Relaxed structures from a DFT study of the Ga vacancy at the threading screw (c-type) dislocation in GaN (P63mc)

They can include metastable forms and reference structures, such as a clean host or a free molecule. Learned potentials proposed many of the starting structures, and made any amorphous part.

The defect in the dipole's cell (Ga335N336, charge +1), relaxed in r2SCAN:
671
Lattice="17.5781 -19.2567 2.5678 20.6375 19.2567 -2.5087 0 0 10.3674" pbc="T T T"
N 15.371 13.302 -1.381
N 16.964 10.535 -1.334
N 23.313 10.551 -1.306
N 24.883 13.33 -1.293
N 20.136 10.549 -1.241
N 18.529 13.318 -1.179
N 21.707 13.324 -1.157
N 23.269 16.097 -0.987
Ga 13.757 8.69 -0.915
Ga 26.527 8.727 -0.897
N 20.087 16.09 -0.935
Ga 15.344 11.452 -0.795
Ga 15.358 5.943 -0.661
Ga 24.966 5.948 -0.692
Ga 16.948 8.7 -0.683
Ga 23.344 8.713 -0.674
Ga 24.92 11.478 -0.736
Ga 20.145 8.712 -0.6
Ga 18.532 11.461 -0.614
Ga 21.729 11.467 -0.597
Ga 16.919 14.213 -0.558
Ga 18.56 5.957 -0.514
Ga 21.761 5.964 -0.521
Ga 20.112 14.215 -0.452
Ga 23.307 14.224 -0.508
Ga 23.39 3.218 -0.358
Ga 16.976 3.208 -0.333
Ga 20.181 3.216 -0.286
N 4.232 3.234 -0.247
Ga 18.491 16.962 -0.223
Ga 21.68 16.967 -0.218
Ga 12.202 0.461 0.016
Ga 15.402 0.467 -0.013
Ga 18.603 0.468 -0.002
Ga 21.811 0.476 0.005
Ga 25.049 0.504 -0.003
N 32.78 3.229 0.023
N 7.487 3.223 0.059
N 9.258 0.386 0.232
Ga 2.613 2.285 0.237
Ga 23.418 -2.272 0.383
Ga 5.816 2.283 0.354
Ga 34.421 2.268 0.409
N 28.317 -3.198 0.513
Ga 13.83 -2.279 0.478
N 9.052 5.941 0.502
N 31.23 5.988 0.469
Ga 26.637 -2.291 0.631
N 29.565 3.266 0.622
Ga 31.222 2.288 0.694
N 10.622 8.693 0.698
N 29.653 8.744 0.726
Ga 24.992 -5.034 0.789
N 8.941 -3.139 0.772
N 10.741 3.207 0.805
N 7.421 -5.919 0.914
Ga 12.242 -5.015 0.904
Ga 10.63 -2.239 0.934
Ga 9.048 2.382 0.87
Ga 7.39 5.024 0.873
Ga 32.865 5.035 0.855
N 28.063 5.984 0.913
N 12.228 5.936 0.97
N 13.798 8.689 1.042
Ga 10.647 -7.76 1.135
Ga 26.571 -7.799 1.085
N 31.375 -3.165 1.148
N 26.484 8.739 1.058
Ga 28.167 -5.028 1.203
Ga 8.986 7.768 1.151
N 15.39 11.438 1.161
N 24.893 11.5 1.219
N 5.798 -3.159 1.314
N 26.545 3.143 1.306
Ga 29.711 5.062 1.304
N 15.385 5.914 1.296
N 24.929 5.939 1.263
N 16.972 8.685 1.272
N 23.324 8.714 1.281
N 18.55 11.467 1.341
Ga 9.056 -4.977 1.358
N 13.812 3.132 1.434
Ga 10.586 5.017 1.389
N 18.57 5.928 1.442
N 21.754 5.938 1.435
N 20.148 8.703 1.354
N 21.722 11.48 1.357
N 16.96 14.233 1.399
N 23.294 14.256 1.447
Ga 7.472 -7.764 1.491
Ga 29.744 -7.806 1.455
N 34.488 -3.161 1.544
Ga 12.168 7.777 1.538
Ga 28.114 7.82 1.534
N 20.123 14.241 1.502
Ga 29.766 -2.236 1.568
N 28.426 0.324 1.592
N 16.993 3.16 1.625
N 23.377 3.167 1.6
Ga 31.325 -5.033 1.683
N 7.152 -0.365 1.662
N 20.185 3.171 1.67
Ga 13.759 10.525 1.653
Ga 26.517 10.574 1.709
N 18.519 17 1.732
N 21.688 17.004 1.737
Ga 5.864 -5.026 1.781
N 4.143 -0.387 1.808
Ga 28.18 2.27 1.777
Ga 26.556 5.039 1.785
Ga 15.354 7.776 1.839
Ga 24.941 7.803 1.835
Ga 7.383 -2.248 1.886
N 0.991 -0.405 1.862
N 32.834 -0.366 1.912
N 36.022 -0.404 1.94
N 15.428 0.393 1.943
N 25.027 0.397 1.938
Ga 13.761 5.022 1.865
Ga 16.95 10.524 1.897
Ga 23.332 10.558 1.922
Ga 15.363 13.249 1.854
Ga 24.917 13.324 1.934
N 12.256 0.288 1.971
N 18.614 0.415 1.954
N 21.813 0.417 1.961
Ga 12.236 2.218 2.049
Ga 18.553 7.787 1.994
Ga 21.748 7.8 1.994
Ga 20.138 10.546 1.988
N 29.636 -0.325 2.097
Ga 16.964 5.037 2.092
Ga 23.361 5.052 2.069
Ga 18.53 13.291 2.051
Ga 21.721 13.304 2.071
Ga 4.23 -2.277 2.188
Ga 32.883 -2.291 2.181
N 2.603 2.35 2.193
Ga 20.163 5.047 2.154
Ga 23.302 16.062 2.239
N 15.364 -16.034 2.321
N 18.585 -16.029 2.259
N 17.028 -2.335 2.274
N 20.224 -2.328 2.257
N 23.431 -2.33 2.339
Ga 8.799 0.343 2.309
Ga 15.394 2.286 2.311
Ga 24.982 2.309 2.263
N 5.795 2.38 2.304
Ga 20.104 16.046 2.292
N 13.842 -2.359 2.43
Ga 18.584 2.298 2.389
Ga 21.78 2.304 2.383
N 34.419 2.342 2.37
N 16.989 -13.292 2.507
N 20.202 -13.29 2.513
N 18.619 -5.07 2.481
N 21.818 -5.067 2.531
N 18.604 -10.551 2.606
N 17.011 -7.811 2.627
N 20.214 -7.81 2.615
N 15.423 -5.076 2.58
N 26.663 -2.372 2.6
Ga 2.578 0.461 2.594
Ga 5.702 0.474 2.584
N 13.781 -13.285 2.655
N 23.419 -13.297 2.692
N 21.812 -10.552 2.684
N 15.4 -10.549 2.682
N 25.014 -5.064 2.742
Ga 13.852 -0.457 2.748
Ga 17.019 -0.452 2.693
Ga 26.582 -0.476 2.705
Ga 20.202 -0.448 2.693
Ga 23.391 -0.444 2.719
Ga 34.45 0.442 2.721
Ga 31.36 0.546 2.736
Ga 37.624 0.453 2.679
N 31.212 2.421 2.677
Ga 16.988 -16.976 2.814
N 13.813 -7.808 2.791
N 23.414 -7.809 2.756
N 8.962 2.271 2.826
N 7.42 5.057 2.827
N 32.842 5.083 2.811
N 25.015 -10.561 2.917
N 12.201 -10.525 2.905
N 12.231 -5.085 2.856
N 10.677 -2.419 2.894
N 26.602 -7.814 3.041
Ga 18.622 -3.202 2.973
Ga 21.808 -3.197 3.01
Ga 4.191 3.209 2.979
Ga 15.405 -14.227 3.131
Ga 18.596 -14.225 3.064
Ga 21.785 -14.226 3.149
N 10.607 -7.762 3.092
Ga 15.448 -3.206 3.062
Ga 10.715 -0.532 3.103
N 9.032 7.761 3.109
Ga 17.011 -11.472 3.237
Ga 20.197 -11.471 3.24
Ga 17.029 -5.959 3.2
Ga 20.209 -5.956 3.179
N 28.2 -5.089 3.159
Ga 25.001 -3.189 3.189
Ga 32.87 3.212 3.25
Ga 15.429 -8.716 3.339
Ga 18.612 -8.715 3.255
Ga 21.795 -8.715 3.322
Ga 23.389 -5.956 3.31
N 9.003 -4.985 3.319
Ga 7.372 3.175 3.272
N 29.642 5.051 3.261
Ga 13.825 -11.462 3.386
Ga 23.381 -11.477 3.403
N 29.787 -7.811 3.412
N 7.427 -7.747 3.449
Ga 13.853 -5.966 3.379
Ga 12.301 -3.234 3.36
N 10.631 4.968 3.351
Ga 24.973 -8.726 3.54
N 29.92 -2.531 3.52
N 12.208 7.748 3.496
N 28.07 7.804 3.491
Ga 12.238 -8.691 3.565
Ga 26.557 -5.975 3.614
N 31.412 -5.094 3.641
N 13.788 10.527 3.609
Ga 10.651 -11.444 3.674
Ga 10.651 -5.923 3.721
N 5.832 -4.975 3.739
Ga 28.187 -3.277 3.732
N 27.992 2.264 3.74
N 26.481 5.032 3.747
Ga 8.98 5.918 3.726
Ga 31.297 5.97 3.693
N 26.482 10.57 3.665
N 7.417 -2.169 3.845
N 13.805 4.984 3.823
N 15.382 7.762 3.795
N 24.903 7.796 3.792
N 15.36 13.306 3.81
Ga 9.06 -8.681 3.894
Ga 28.152 -8.729 3.875
Ga 29.683 3.229 3.856
N 18.558 7.779 3.949
N 21.732 7.791 3.949
Ga 10.574 8.69 3.925
N 16.96 10.538 3.852
N 20.132 10.554 3.943
N 23.308 10.561 3.878
N 24.881 13.334 3.891
Ga 29.752 -5.987 4.046
Ga 9.071 -3.158 3.976
N 12.248 2.177 3.994
Ga 10.568 3.134 3.997
N 16.98 5.01 4.047
N 23.325 5.031 4.025
Ga 29.703 8.735 3.954
N 18.524 13.322 4.007
N 21.703 13.328 4.028
Ga 7.469 -5.921 4.141
N 32.955 -2.255 4.135
N 4.235 -2.231 4.144
Ga 29.735 -0.756 4.1
N 20.156 5.024 4.108
Ga 28.117 5.984 4.139
N 24.905 2.275 4.219
Ga 12.159 5.926 4.197
N 23.267 16.099 4.197
N 15.396 2.247 4.266
N 18.579 2.264 4.344
N 21.753 2.272 4.339
Ga 13.753 8.694 4.269
Ga 26.522 8.736 4.287
N 20.082 16.093 4.25
Ga 31.393 -3.333 4.435
Ga 15.339 11.454 4.395
Ga 24.918 11.482 4.448
Ga 5.881 -3.17 4.538
N 2.618 0.499 4.548
N 5.832 0.533 4.518
Ga 26.531 3.26 4.54
Ga 15.353 5.946 4.522
Ga 24.939 5.984 4.493
Ga 16.944 8.703 4.502
Ga 23.335 8.726 4.511
N 16.991 -0.488 4.649
N 20.177 -0.482 4.648
N 37.633 0.489 4.636
Ga 20.139 8.718 4.584
Ga 18.528 11.465 4.571
Ga 21.724 11.473 4.588
Ga 16.912 14.219 4.629
N 13.784 -0.504 4.705
N 23.337 -0.48 4.674
N 26.422 -0.475 4.689
N 31.235 0.397 4.718
N 34.435 0.474 4.681
Ga 27.995 0.558 4.712
Ga 13.752 3.197 4.655
Ga 18.553 5.962 4.67
Ga 21.747 5.975 4.663
Ga 20.108 14.219 4.734
Ga 23.305 14.227 4.676
N 16.984 -16.918 4.771
Ga 34.499 -3.222 4.769
Ga 23.347 3.241 4.826
N 18.607 -3.225 4.928
Ga 7.495 -0.4 4.901
N 4.237 3.236 4.937
Ga 16.967 3.211 4.851
Ga 20.161 3.224 4.897
N 18.594 -14.177 5.018
N 15.398 -3.227 5.019
N 21.811 -3.225 4.966
Ga 4.237 -0.447 5.041
Ga 18.482 16.965 4.967
Ga 21.676 16.969 4.968
N 15.394 -14.181 5.087
N 21.794 -14.17 5.103
N 20.215 -5.966 5.134
N 25.018 -3.218 5.145
Ga 1.027 -0.459 5.091
N 10.461 -0.403 5.086
N 17.001 -11.443 5.191
N 20.205 -11.441 5.194
N 18.609 -8.705 5.208
N 17.008 -5.964 5.155
Ga 32.841 -0.504 5.161
Ga 36.047 -0.474 5.174
Ga 12.198 0.462 5.2
Ga 15.393 0.468 5.171
Ga 18.58 0.471 5.181
Ga 21.751 0.483 5.185
Ga 24.895 0.513 5.152
N 7.489 3.225 5.243
N 32.804 3.206 5.207
N 13.801 -11.438 5.341
N 15.403 -8.701 5.293
N 21.814 -8.709 5.277
N 13.797 -5.954 5.336
N 23.42 -5.969 5.266
N 12.167 -3.198 5.324
N 23.409 -11.454 5.358
N 9.258 0.387 5.416
Ga 2.619 2.286 5.421
Ga 15.402 -16.058 5.544
Ga 18.587 -16.052 5.486
N 12.198 -8.689 5.521
N 25.016 -8.724 5.497
Ga 17.012 -2.282 5.503
Ga 20.199 -2.28 5.483
Ga 5.819 2.284 5.539
N 10.608 -11.445 5.629
N 26.617 -5.965 5.572
Ga 23.381 -2.273 5.561
Ga 34.453 2.26 5.593
N 31.251 5.993 5.648
Ga 17.005 -13.303 5.735
Ga 20.188 -13.3 5.742
N 10.587 -5.924 5.681
Ga 18.612 -5.036 5.711
N 28.225 -3.174 5.685
Ga 13.827 -2.279 5.662
N 9.053 5.944 5.686
Ga 18.604 -10.547 5.836
N 28.197 -8.733 5.832
Ga 20.203 -7.792 5.845
Ga 15.427 -5.033 5.811
Ga 21.797 -5.036 5.76
Ga 26.552 -2.237 5.794
N 29.651 3.253 5.797
Ga 13.83 -13.293 5.884
Ga 23.373 -13.308 5.919
Ga 15.422 -10.542 5.913
Ga 21.79 -10.55 5.913
N 9.016 -8.687 5.851
Ga 17.018 -7.79 5.858
Ga 31.285 2.215 5.896
N 10.623 8.701 5.882
N 29.658 8.74 5.911
Ga 13.833 -7.781 6.021
Ga 23.389 -7.797 5.984
N 29.779 -5.954 6.003
Ga 24.977 -5.031 5.963
N 8.94 -3.138 5.956
N 10.741 3.209 5.989
Ga 32.874 5.021 6.037
Ga 24.978 -10.564 6.145
Ga 12.241 -10.529 6.132
N 7.42 -5.916 6.098
Ga 12.241 -5.015 6.087
Ga 10.629 -2.239 6.118
Ga 9.049 2.383 6.054
Ga 7.392 5.026 6.057
N 28.079 5.969 6.095
N 12.228 5.941 6.154
N 13.796 8.702 6.225
N 26.489 8.733 6.242
Ga 10.647 -7.758 6.319
Ga 26.566 -7.795 6.27
Ga 8.988 7.772 6.335
N 15.374 11.475 6.348
Ga 28.138 -5.01 6.39
N 31.362 -3.171 6.365
N 24.892 11.499 6.404
Ga 9.055 -4.976 6.542
N 5.797 -3.157 6.498
N 26.57 3.139 6.504
Ga 29.745 5.064 6.473
N 15.384 5.92 6.48
N 24.935 5.937 6.452
N 16.966 8.698 6.457
N 20.145 8.708 6.539
N 23.325 8.714 6.467
N 18.542 11.478 6.525
N 21.719 11.483 6.542
Ga 29.735 -7.796 6.637
N 28.642 0.504 6.591
N 13.811 3.135 6.617
Ga 10.587 5.019 6.573
N 18.568 5.933 6.626
N 21.754 5.939 6.62
N 16.94 14.259 6.582
N 23.289 14.257 6.631
Ga 7.471 -7.76 6.675
N 34.479 -3.154 6.729
Ga 12.169 7.782 6.721
Ga 28.12 7.812 6.716
N 20.112 14.247 6.687
Ga 29.718 -2.255 6.751
N 7.152 -0.365 6.846
N 16.991 3.164 6.809
N 23.38 3.167 6.786
Ga 13.753 10.541 6.836
Ga 31.309 -5.041 6.893
N 20.183 3.175 6.855
Ga 26.518 10.572 6.892
N 18.488 17.007 6.92
N 21.676 17.006 6.922
Ga 5.863 -5.024 6.965
N 0.985 -0.404 7.048
N 4.141 -0.387 6.993
N 29.641 -0.193 6.953
Ga 28.265 2.375 6.967
Ga 13.761 5.025 7.049
Ga 26.566 5.045 6.981
Ga 15.352 7.783 7.023
Ga 24.943 7.803 7.022
Ga 15.326 13.303 7.034
Ga 7.382 -2.247 7.07
N 32.763 -0.354 7.141
N 36.005 -0.401 7.134
N 15.425 0.395 7.127
N 18.605 0.418 7.139
N 21.789 0.424 7.146
N 24.986 0.401 7.129
Ga 16.938 10.542 7.08
Ga 23.33 10.559 7.107
Ga 24.914 13.324 7.118
N 12.254 0.289 7.156
Ga 12.237 2.219 7.234
Ga 18.549 7.794 7.178
Ga 21.746 7.802 7.179
Ga 20.132 10.552 7.172
Ga 18.512 13.305 7.233
Ga 16.963 5.041 7.276
Ga 20.162 5.05 7.339
Ga 23.363 5.052 7.256
Ga 21.714 13.308 7.255
N 18.594 -16.026 7.442
Ga 4.228 -2.276 7.373
N 20.213 -2.326 7.441
Ga 32.87 -2.277 7.379
Ga 24.992 2.313 7.449
N 2.604 2.351 7.377
Ga 23.294 16.064 7.423
N 15.381 -16.032 7.501
N 17.023 -2.334 7.458
N 23.404 -2.328 7.523
Ga 8.798 0.344 7.493
Ga 15.394 2.288 7.495
N 34.429 2.337 7.55
N 5.796 2.38 7.489
Ga 20.084 16.054 7.476
N 13.839 -2.358 7.614
Ga 18.583 2.3 7.574
Ga 21.78 2.31 7.57
N 16.993 -13.291 7.69
N 20.205 -13.289 7.697
N 18.616 -5.071 7.665
N 21.813 -5.068 7.716
N 13.787 -13.29 7.84
N 18.605 -10.551 7.79
N 17.011 -7.811 7.811
N 20.213 -7.81 7.799
N 15.421 -5.076 7.764
N 26.593 -2.348 7.762
Ga 2.574 0.461 7.778
Ga 5.701 0.474 7.769
N 23.421 -13.295 7.876
N 15.401 -10.55 7.867
N 21.813 -10.553 7.868
N 23.413 -7.811 7.939
N 25.003 -5.071 7.921
Ga 13.851 -0.456 7.932
Ga 17.015 -0.451 7.879
Ga 20.19 -0.447 7.882
Ga 23.347 -0.443 7.912
Ga 34.398 0.439 7.911
Ga 37.61 0.453 7.866
N 31.235 2.335 7.864
Ga 17.001 -16.976 7.998
N 13.814 -7.807 7.975
N 12.23 -5.085 8.04
N 8.963 2.271 8.011
N 7.42 5.057 8.011
N 32.839 5.063 7.992
N 25.017 -10.556 8.102
N 12.205 -10.523 8.088
N 10.675 -2.419 8.078
Ga 26.324 -0.548 8.104
Ga 31.178 0.434 8.113
Ga 18.6 -14.224 8.248
N 26.604 -7.798 8.226
Ga 15.446 -3.206 8.247
Ga 18.617 -3.202 8.158
Ga 21.793 -3.2 8.196
Ga 4.191 3.209 8.163
Ga 15.412 -14.228 8.316
Ga 21.788 -14.225 8.333
N 10.607 -7.762 8.277
N 28.186 -5.027 8.347
Ga 10.714 -0.532 8.287
N 9.034 7.761 8.293
Ga 17.012 -11.472 8.421
Ga 20.198 -11.471 8.424
Ga 18.611 -8.715 8.439
Ga 17.027 -5.96 8.384
Ga 20.206 -5.958 8.364
Ga 24.965 -3.215 8.37
Ga 32.866 3.182 8.423
N 29.655 5.032 8.433
Ga 15.429 -8.717 8.523
Ga 21.794 -8.717 8.507
Ga 23.383 -5.961 8.495
N 9.002 -4.985 8.503
Ga 12.3 -3.234 8.544
Ga 7.373 3.175 8.455
N 10.632 4.968 8.535
Ga 13.826 -11.465 8.57
Ga 23.383 -11.474 8.587
N 29.782 -7.786 8.594
N 7.427 -7.748 8.633
Ga 13.853 -5.966 8.563
Ga 12.24 -8.69 8.749
Ga 24.977 -8.72 8.724
N 29.784 -2.208 8.658
N 12.211 7.747 8.679
N 28.074 7.789 8.673
Ga 26.562 -5.955 8.799
N 31.362 -5.002 8.84
N 13.795 10.521 8.792
N 26.484 10.562 8.848
Ga 10.659 -11.443 8.858
Ga 10.65 -5.924 8.905
N 5.83 -4.976 8.924
Ga 28.215 -3.182 8.904
N 28.132 2.09 8.91
N 26.521 4.966 8.938
Ga 8.981 5.917 8.909
Ga 31.302 5.962 8.879
N 7.414 -2.169 9.029
Ga 29.733 3.213 9.033
N 13.808 4.982 9.007
N 15.386 7.759 8.979
N 24.916 7.771 8.978
Ga 9.06 -8.682 9.078
Ga 28.153 -8.719 9.058
N 18.563 7.775 9.132
N 21.739 7.782 9.132
Ga 10.576 8.687 9.108
Ga 29.703 8.729 9.137
Ga 29.734 -5.956 9.229
Ga 9.069 -3.159 9.16
N 12.252 2.177 9.179
Ga 10.57 3.133 9.181
N 16.985 5.007 9.231
N 23.342 5.012 9.209
Ga 7.467 -5.922 9.325
N 4.23 -2.231 9.329
N 32.898 -2.205 9.327
N 20.166 5.018 9.293
Ga 28.13 5.967 9.327
N 15.403 2.247 9.45
N 24.962 2.244 9.397
Ga 12.162 5.924 9.381
N 18.592 2.262 9.528
N 21.783 2.265 9.524
Ga 31.238 -3.162 9.552
Ga 5.877 -3.17 9.722
N 2.605 0.498 9.732
N 5.827 0.532 9.702
Ga 26.628 3.156 9.715
N 17.006 -0.486 9.834
N 20.216 -0.479 9.837
N 37.601 0.488 9.822
Ga 13.756 3.195 9.84
N 13.789 -0.503 9.889
N 23.444 -0.473 9.866
N 26.731 -0.451 9.938
N 34.345 0.487 9.867
N 16.986 -16.918 9.955
Ga 34.447 -3.194 9.954
Ga 28.595 0.404 9.991
N 30.919 0.498 10.04
N 18.619 -3.222 10.113
Ga 7.493 -0.401 10.084
N 18.595 -14.177 10.203
N 15.403 -3.225 10.203
N 21.836 -3.217 10.153
Ga 4.23 -0.447 10.224
N 15.395 -14.185 10.272
N 21.795 -14.169 10.287
N 17.011 -5.963 10.339
N 20.221 -5.962 10.318
N 25.063 -3.214 10.331
Ga 1.008 -0.457 10.273
Ga 32.681 -0.453 10.327
Ga 35.991 -0.462 10.347
N 10.462 -0.402 10.269
N 17.002 -11.444 10.375
N 20.205 -11.441 10.378
N 18.611 -8.703 10.392
N 23.41 -11.453 10.541
N 13.799 -11.444 10.525
N 15.404 -8.702 10.477
N 21.817 -8.707 10.461
N 13.798 -5.955 10.52
N 23.431 -5.964 10.452
N 12.169 -3.198 10.508
Ga 15.401 -16.063 10.73
Ga 18.587 -16.053 10.67
N 12.198 -8.692 10.705
N 25.019 -8.723 10.68
Ga 17.02 -2.281 10.687
Ga 20.215 -2.28 10.669
N 10.61 -11.452 10.814
N 26.632 -5.965 10.758
Ga 17.005 -13.303 10.919
Ga 20.188 -13.3 10.926
N 10.587 -5.926 10.864
Ga 18.617 -5.034 10.895
Ga 21.806 -5.033 10.945
Ga 18.605 -10.546 11.02
N 9.017 -8.692 11.034
N 28.202 -8.736 11.015
Ga 17.019 -7.789 11.042
Ga 20.206 -7.79 11.029
Ga 15.43 -5.033 10.994
Ga 13.826 -13.303 11.065
Ga 23.373 -13.308 11.102
Ga 15.421 -10.545 11.096
Ga 21.792 -10.549 11.097
Ga 13.834 -7.782 11.205
Ga 23.393 -7.795 11.169
N 29.799 -5.972 11.186
Ga 24.979 -10.564 11.329
Ga 12.241 -10.532 11.317
